Relaxed point defects in Fe3Ir13 (Amm2)

Each is one defect in a periodic cell, named by the atoms that it adds and removes. Nearby atoms may have rearranged, and its site needn't be the most stable one. Unless it was free, the lattice is the bulk crystal's, which may come from another functional.

Cu in place of one Fe atom (CuFe11Ir52, net moment 3 μB), relaxed in r2SCAN:
64
Lattice="-7.6545 -7.5689 0 0 7.5689 7.6789 -15.3089 15.1377 15.3578" pbc="T T T"
Ir -3.824 -1.865 1.935
Fe -7.648 -3.775 3.819
Ir -9.558 -1.908 3.864
Ir -7.649 0.002 3.865
Ir -5.744 1.91 3.863
Ir -9.561 0.002 5.777
Ir -7.65 1.922 5.763
Ir -3.824 1.918 5.774
Fe -5.721 3.791 5.802
Ir -3.823 5.659 5.772
Ir -11.478 0.002 7.674
Ir -13.399 1.873 7.702
Ir -9.555 1.872 7.704
Ir -11.478 3.782 7.684
Ir -7.651 3.789 7.703
Ir -9.558 5.696 7.701
Ir -5.745 5.7 7.703
Ir -13.397 3.787 9.619
Ir -9.557 3.787 9.621
Ir -11.466 5.689 9.611
Ir -7.651 5.714 9.601
Fe -9.585 7.571 9.644
Fe -5.72 7.571 9.644
Ir -7.651 9.428 9.601
Ir -3.824 9.438 9.614
Fe -15.303 3.78 11.498
Ir -11.48 3.786 11.513
Ir -17.212 5.66 11.542
Ir -13.402 5.653 11.545
Ir -11.47 7.571 11.529
Ir -13.402 9.489 11.545
Ir -9.558 9.481 11.543
Ir -15.314 7.571 11.554
Ir -15.306 9.495 13.44
Ir -7.651 13.216 13.44
Ir -17.213 7.571 13.462
Ir -13.4 7.571 13.453
Ir -11.478 9.483 13.451
Fe -13.375 11.352 13.481
Fe -9.58 11.354 13.483
Ir -11.478 13.224 13.452
Ir -19.127 7.571 15.345
Fe -15.305 7.571 15.337
Fe -22.945 7.571 15.358
Ir -17.213 9.446 15.38
Ir -21.049 9.465 15.369
Ir -19.132 11.361 15.363
Ir -15.306 11.353 15.382
Ir -13.395 13.246 15.37
Ir -17.209 13.269 15.382
Ir -21.051 11.355 17.298
Ir -17.212 11.355 17.299
Ir -15.309 13.257 17.29
Fe -17.234 15.14 17.322
Cu -13.396 15.14 17.296
Ir -15.309 17.023 17.29
Ir -11.466 17.022 17.29
Ir -19.134 11.356 19.192
Ir -21.053 13.232 19.221
Ir -19.133 15.14 19.201
Ir -17.212 17.051 19.221
Ir -21.053 15.14 21.146
Ir -15.304 20.789 21.121
Fe -17.234 18.926 21.162

Cu in place of one Ir atom (CuFe12Ir51, net moment 0.8 μB), relaxed in r2SCAN:
64
Lattice="-7.6545 -7.5689 0 0 7.5689 7.6789 -15.3089 15.1377 15.3578" pbc="T T T"
Ir -3.823 -1.868 1.933
Fe -7.651 -3.782 3.812
Ir -9.562 -1.914 3.866
Ir -7.669 0.002 3.87
Ir -5.748 1.909 3.862
Ir -9.56 0.002 5.778
Ir -7.655 1.925 5.766
Ir -3.823 1.909 5.773
Fe -5.722 3.783 5.802
Ir -3.823 5.65 5.772
Fe -7.658 0.003 7.644
Ir -11.477 0.002 7.652
Ir -13.399 1.877 7.699
Ir -9.557 1.877 7.699
Ir -11.478 3.787 7.686
Ir -7.651 3.786 7.707
Ir -9.556 5.697 7.705
Ir -5.745 5.697 7.699
Ir -13.402 3.788 9.623
Ir -9.553 3.788 9.623
Ir -11.478 5.697 9.618
Ir -7.653 5.718 9.598
Fe -9.585 7.571 9.649
Fe -5.719 7.571 9.641
Ir -7.652 9.424 9.599
Ir -3.823 9.442 9.612
Fe -15.305 3.787 11.491
Ir -11.478 3.795 11.512
Ir -17.208 5.665 11.541
Ir -13.394 5.655 11.545
Cu -11.478 7.571 11.53
Ir -13.394 9.487 11.544
Ir -9.562 9.487 11.544
Ir -15.286 7.571 11.55
Ir -15.301 9.494 13.444
Ir -7.646 13.217 13.445
Ir -17.21 7.571 13.464
Ir -13.396 7.571 13.456
Ir -11.478 9.492 13.451
Fe -13.376 11.359 13.481
Fe -9.579 11.358 13.481
Ir -11.478 13.233 13.451
Fe -15.297 7.571 15.323
Ir -21.055 9.444 15.384
Ir -17.21 9.444 15.384
Ir -19.132 11.355 15.365
Ir -15.305 11.355 15.386
Ir -17.211 13.265 15.378
Ir -13.4 13.266 15.384
Ir -11.477 15.14 15.362
Ir -21.057 11.354 17.301
Ir -17.208 11.354 17.302
Ir -15.303 13.288 17.277
Fe -17.236 15.14 17.32
Fe -13.37 15.14 17.328
Ir -15.303 16.992 17.278
Ir -11.478 17.015 17.296
Ir -21.057 13.234 19.22
Ir -19.132 15.14 19.203
Ir -17.208 17.046 19.22
Ir -11.478 18.916 19.191
Ir -21.055 15.14 21.142
Ir -15.309 20.786 21.124
Fe -17.234 18.921 21.16

One Fe vacancy (Fe11Ir52, net moment 3.7 μB), relaxed in r2SCAN:
63
Lattice="-7.6545 -7.5689 0 0 7.5689 7.6789 -15.3089 15.1377 15.3578" pbc="T T T"
Ir -5.755 -5.674 0.015
Ir -3.82 -1.862 1.935
Fe -7.654 -3.771 3.823
Ir -9.56 -1.906 3.87
Ir -7.654 0 3.899
Ir -5.749 1.906 3.87
Ir -9.546 0 5.806
Ir -7.654 1.899 5.798
Ir -3.831 1.915 5.772
Fe -5.728 3.793 5.798
Ir -3.824 5.654 5.772
Ir -11.461 0 7.668
Ir -13.4 1.863 7.703
Ir -9.554 1.895 7.694
Ir -11.482 3.784 7.688
Ir -7.654 3.789 7.708
Ir -9.564 5.706 7.703
Ir -5.745 5.706 7.703
Ir -13.399 3.774 9.625
Ir -9.565 3.795 9.625
Ir -11.489 5.707 9.614
Ir -7.654 5.719 9.608
Fe -9.587 7.569 9.647
Fe -5.722 7.569 9.647
Ir -7.654 9.419 9.608
Ir -3.82 9.431 9.614
Fe -15.309 3.771 11.502
Ir -11.482 3.784 11.51
Ir -17.216 5.663 11.536
Ir -13.402 5.663 11.536
Ir -11.478 7.569 11.532
Ir -13.402 9.475 11.536
Ir -9.56 9.475 11.549
Ir -15.309 9.486 13.438
Ir -7.654 13.221 13.438
Ir -17.219 7.569 13.453
Ir -13.399 7.569 13.453
Ir -11.478 9.484 13.451
Fe -13.382 11.344 13.477
Fe -9.581 11.362 13.477
Ir -11.485 13.223 13.451
Ir -19.157 7.569 15.347
Fe -15.309 7.569 15.334
Ir -17.218 9.432 15.382
Ir -15.309 11.349 15.386
Ir -19.136 11.353 15.367
Ir -17.208 13.243 15.373
Ir -13.41 13.243 15.373
Ir -17.219 11.342 17.304
Ir -21.053 11.364 17.304
Ir -15.309 13.238 17.289
Fe -17.177 15.138 17.264
Fe -13.441 15.138 17.264
Ir -15.309 17.038 17.289
Ir -11.489 16.999 17.293
Ir -19.136 11.353 19.189
Ir -21.058 13.232 19.228
Ir -19.14 15.138 19.211
Ir -15.309 15.138 19.196
Ir -17.216 17.044 19.215
Ir -21.072 15.138 21.164
Fe -17.236 18.913 21.156
Ir -15.309 20.808 21.156

One Ir vacancy (Fe12Ir51, net moment 0.3 μB), relaxed in r2SCAN:
63
Lattice="-7.6545 -7.5689 0 0 7.5689 7.6789 -15.3089 15.1377 15.3578" pbc="T T T"
Ir -5.756 -3.778 1.939
Ir -3.827 -1.867 1.923
Fe -7.654 -3.784 3.809
Ir -3.827 0 3.84
Ir -9.588 -1.908 3.862
Ir -7.694 0 3.868
Ir -5.755 1.901 3.859
Ir -9.592 0 5.74
Ir -3.827 5.664 5.747
Ir -7.663 1.923 5.761
Ir -3.827 1.902 5.77
Fe -5.728 3.776 5.798
Ir -11.482 0 7.629
Fe -7.663 0 7.637
Ir -13.405 1.871 7.692
Ir -9.558 1.871 7.692
Ir -7.654 3.784 7.704
Ir -3.827 3.794 7.667
Ir -9.559 5.697 7.706
Ir -5.751 5.698 7.692
Ir -13.41 3.778 9.618
Ir -9.553 3.778 9.618
Ir -11.482 5.673 9.616
Ir -7.663 5.721 9.595
Fe -5.725 7.569 9.634
Ir -7.663 9.417 9.595
Ir -3.827 9.436 9.602
Fe -9.648 7.569 9.695
Fe -15.309 3.784 11.488
Ir -11.482 3.789 11.507
Ir -17.208 5.668 11.538
Ir -13.376 5.661 11.541
Ir -15.269 7.569 11.547
Ir -13.376 9.477 11.541
Ir -9.588 9.477 11.541
Ir -13.371 7.569 13.419
Ir -15.3 9.491 13.44
Ir -11.482 9.474 13.426
Ir -11.482 13.235 13.449
Ir -7.646 13.215 13.44
Ir -17.212 7.569 13.462
Fe -13.382 11.362 13.477
Fe -9.581 11.362 13.477
Fe -15.3 7.569 15.316
Ir -11.482 11.344 15.346
Ir -21.059 9.441 15.385
Ir -17.213 9.441 15.385
Ir -15.309 11.353 15.383
Ir -17.213 13.267 15.371
Ir -13.405 13.266 15.385
Ir -11.482 15.138 15.375
Ir -17.208 11.36 17.297
Ir -15.3 13.29 17.274
Fe -17.239 15.138 17.313
Ir -15.3 16.986 17.274
Ir -11.482 17.034 17.295
Fe -13.315 15.138 17.374
Ir -19.136 11.349 19.186
Ir -21.064 13.237 19.217
Ir -17.208 17.039 19.217
Ir -21.06 15.138 21.141
Ir -15.318 20.784 21.119
Fe -17.235 18.914 21.156
